Relaxed structures from a DFT study of interstitial Ti in Ge (Fd-3m)

They can include metastable forms and reference structures, such as a clean host or a free molecule. Learned potentials proposed many of the starting structures, and made any amorphous part.

A periodic cell (Ge256Ti, charge +1, net moment 3 μB), relaxed in r2SCAN:
257
Lattice="-11.352 11.352 11.352 11.352 -11.352 11.352 11.352 11.352 -11.352" pbc="T T T"
Ge 8.512 8.511 -8.514
Ge 11.349 11.341 -8.512
Ge 7.094 7.094 -7.095
Ge 12.771 7.093 -7.095
Ge 9.928 9.927 -7.091
Ge 8.515 5.676 -5.678
Ge 14.189 5.676 -5.676
Ge 11.352 8.511 -5.677
Ge 8.511 11.35 -5.676
Ge 12.772 4.258 -4.257
Ge 9.936 7.092 -4.26
Ge 15.607 7.095 -4.257
Ge 7.093 9.932 -4.258
Ge 12.767 9.927 -4.253
Ge 9.927 12.765 -4.251
Ge 7.088 15.606 -4.253
Ge 4.256 18.446 -4.257
Ge 8.515 2.839 -2.839
Ge 14.189 2.841 -2.836
Ge 5.678 5.674 -2.849
Ge 11.354 5.676 -2.839
Ge 17.024 5.676 -2.839
Ge 8.522 8.517 -2.846
Ge 14.189 8.511 -2.836
Ge 5.678 11.361 -2.846
Ge 2.837 14.193 -2.839
Ge 5.672 17.028 -2.836
Ge 2.837 19.863 -2.839
Ge 12.774 1.423 -1.415
Ge 18.445 1.421 -1.417
Ge 4.271 4.243 -1.433
Ge 9.939 4.254 -1.423
Ge 15.608 4.259 -1.418
Ge 7.112 7.081 -1.436
Ge 12.771 7.094 -1.418
Ge 9.934 9.932 -1.417
Ge 4.242 9.951 -1.436
Ge 7.093 12.773 -1.417
Ge 4.255 15.61 -1.418
Ge 1.42 18.447 -1.418
Ge 2.837 5.676 -0.059
Ge 5.73 8.569 -0.054
Ge 8.515 -0.002 0.001
Ge 14.189 0.002 0.003
Ge 5.682 2.832 -0.006
Ge 11.354 2.839 0.002
Ge 17.024 2.838 0
Ge 8.525 5.674 -0.002
Ge 14.189 5.676 0.001
Ge 11.354 8.515 0
Ge 2.835 11.364 -0.002
Ge 8.522 11.361 -0.002
Ge 0 14.193 0.002
Ge 5.676 14.193 0
Ge 2.837 17.028 0.001
Ge -0.001 19.863 0
Ge 12.772 -1.419 1.42
Ge 18.443 -1.422 1.423
Ge 4.27 1.405 1.405
Ge 9.939 1.415 1.416
Ge 15.608 1.42 1.421
Ge 21.266 1.401 1.434
Ge 1.352 4.191 1.353
Ge 7.108 4.243 1.405
Ge 12.772 4.258 1.42
Ge 18.441 4.257 1.42
Ge 9.938 7.095 1.42
Ge 15.606 7.095 1.42
Ge 4.322 7.161 1.353
Ge 1.404 9.947 1.405
Ge 7.112 9.951 1.434
Ge 4.256 12.776 1.42
Ge 1.419 15.611 1.42
Ge -1.419 18.447 1.421
Ge 4.256 18.445 1.42
Ge 1.418 21.28 1.42
Ge 8.515 -2.841 2.838
Ge 14.189 -2.838 2.838
Ge 5.678 -0.011 2.837
Ge 11.354 -0.001 2.838
Ge 17.024 -0.001 2.838
Ge 2.837 2.779 2.838
Ge 8.525 2.836 2.837
Ge 14.189 2.839 2.838
Ge 19.854 2.836 2.84
Ge -0.06 5.676 2.838
Ti 2.837 5.676 2.839
Ge 5.734 5.676 2.838
Ge 11.355 5.676 2.838
Ge 17.024 5.676 2.838
Ge 8.525 8.517 2.84
Ge 2.837 8.573 2.838
Ge -0.003 11.364 2.837
Ge 5.678 11.364 2.84
Ge -2.84 14.193 2.838
Ge 2.837 14.194 2.838
Ge 0 17.028 2.838
Ge 2.837 19.863 2.838
Ge 7.112 1.401 4.243
Ge -1.438 9.951 4.243
Ge 7.094 -4.257 4.256
Ge 12.771 -4.257 4.256
Ge 4.256 -1.424 4.257
Ge 9.936 -1.422 4.254
Ge 15.607 -1.42 4.257
Ge 1.404 1.405 4.272
Ge 12.771 1.42 4.256
Ge 18.44 1.415 4.261
Ge -1.434 4.243 4.272
Ge 4.322 4.191 4.323
Ge 9.938 4.257 4.257
Ge 15.606 4.258 4.257
Ge 7.108 7.109 4.272
Ge 12.772 7.095 4.257
Ge 1.352 7.161 4.324
Ge 4.27 9.947 4.272
Ge 9.939 9.937 4.261
Ge 1.418 12.776 4.257
Ge 7.098 12.778 4.261
Ge -1.419 15.61 4.256
Ge 4.256 15.611 4.257
Ge 8.512 -5.676 5.674
Ge 5.676 -2.841 5.677
Ge 11.352 -2.839 5.673
Ge 17.028 -2.837 5.674
Ge 2.836 -0.011 5.679
Ge 8.522 -0.008 5.679
Ge 14.189 0.002 5.674
Ge -0.007 2.832 5.683
Ge 5.73 2.784 5.731
Ge 11.354 2.838 5.677
Ge 17.024 2.839 5.675
Ge -2.85 5.674 5.679
Ge 2.837 5.676 5.736
Ge 8.525 5.678 5.679
Ge 14.189 5.676 5.676
Ge 5.682 8.521 5.683
Ge 11.354 8.513 5.675
Ge -0.055 8.569 5.731
Ge -2.847 11.361 5.679
Ge 2.839 11.364 5.679
Ge 8.515 11.354 5.676
Ge -0.001 14.193 5.677
Ge 5.674 14.193 5.675
Ge 7.091 -7.091 7.092
Ge 9.928 -4.253 7.089
Ge 15.608 -4.257 7.09
Ge 7.093 -1.42 7.094
Ge 12.767 -1.415 7.089
Ge 4.242 1.401 7.113
Ge 9.934 1.421 7.094
Ge 15.605 1.423 7.092
Ge 1.404 4.243 7.11
Ge 7.112 4.271 7.113
Ge 12.771 4.259 7.095
Ge -1.438 7.081 7.113
Ge 4.27 7.109 7.11
Ge 9.939 7.098 7.099
Ge -4.259 9.932 7.094
Ge 7.1 9.939 7.101
Ge 1.433 9.951 7.113
Ge -1.418 12.773 7.094
Ge 4.26 12.778 7.099
Ge -4.254 15.606 7.089
Ge 11.349 -5.674 8.503
Ge 8.511 -2.839 8.513
Ge 14.187 -2.835 8.503
Ge 0 -0.002 8.516
Ge 5.678 -0.008 8.523
Ge 11.352 0.002 8.513
Ge -2.841 2.839 8.516
Ge 2.835 2.836 8.526
Ge 8.522 2.835 8.523
Ge -0.003 5.674 8.526
Ge 5.678 5.678 8.526
Ge 11.354 5.676 8.516
Ge -2.847 8.517 8.523
Ge 2.839 8.517 8.526
Ge 8.515 8.513 8.516
Ge 11.348 11.344 8.506
Ge -5.678 11.35 8.513
Ge -0.004 11.361 8.523
Ge 5.674 11.354 8.516
Ge 8.505 14.187 8.506
Ge 9.914 -7.081 9.916
Ge 7.088 -4.253 9.929
Ge 12.756 -4.243 9.919
Ge 4.253 -1.422 9.937
Ge 9.927 -1.413 9.928
Ge 1.415 1.415 9.94
Ge 7.093 1.421 9.935
Ge 12.767 1.426 9.929
Ge -1.424 4.254 9.94
Ge 4.256 4.257 9.939
Ge 9.936 4.261 9.937
Ge -4.261 7.092 9.937
Ge 1.418 7.095 9.939
Ge 7.098 7.099 9.94
Ge -7.092 9.927 9.929
Ge -1.418 9.932 9.935
Ge 4.26 9.937 9.94
Ge 9.934 9.932 9.935
Ge -4.252 12.765 9.928
Ge 11.297 -8.568 11.298
Ge 8.502 -5.674 11.35
Ge 11.345 -2.831 11.346
Ge -8.513 11.341 11.35
Ge 8.505 11.344 11.35
Ge 5.672 -2.839 11.353
Ge 2.837 -0.001 11.355
Ge 8.511 0.002 11.353
Ge 0 2.839 11.356
Ge 5.676 2.838 11.355
Ge -2.84 5.676 11.355
Ge 2.837 5.676 11.356
Ge 8.515 5.676 11.355
Ge -5.678 8.511 11.354
Ge -0.001 8.515 11.355
Ge 5.674 8.513 11.356
Ge 9.918 -4.243 12.757
Ge 1.419 -1.419 12.773
Ge 7.088 -1.415 12.768
Ge -1.416 1.423 12.775
Ge 4.255 1.42 12.772
Ge 9.928 1.426 12.768
Ge -4.258 4.258 12.773
Ge 1.419 4.258 12.773
Ge 7.094 4.259 12.772
Ge -1.419 7.094 12.772
Ge 4.256 7.095 12.773
Ge -4.254 9.927 12.768
Ge 2.837 -2.838 14.19
Ge 8.502 -2.835 14.189
Ge 0.002 0.002 14.19
Ge 5.672 0.002 14.19
Ge -2.837 2.841 14.19
Ge 2.837 2.839 14.19
Ge -5.677 5.676 14.19
Ge 0 5.676 14.19
Ge 5.675 5.676 14.19
Ge 7.089 -4.257 15.609
Ge 4.256 -1.42 15.608
Ge 1.42 1.42 15.609
Ge 7.091 1.423 15.606
Ge -1.419 4.259 15.609
Ge 4.256 4.258 15.607
Ge 5.672 -2.837 17.029
Ge 2.837 -0.001 17.026
Ge -0.001 2.838 17.026
Ge 5.674 2.839 17.025
Ge 2.837 5.676 17.025
Ge 1.422 -1.422 18.444
Ge -1.418 1.421 18.446
Ge 4.26 1.415 18.441
Ge 1.418 4.257 18.442
Ge 2.839 2.836 19.855
Ge 1.433 1.401 21.267
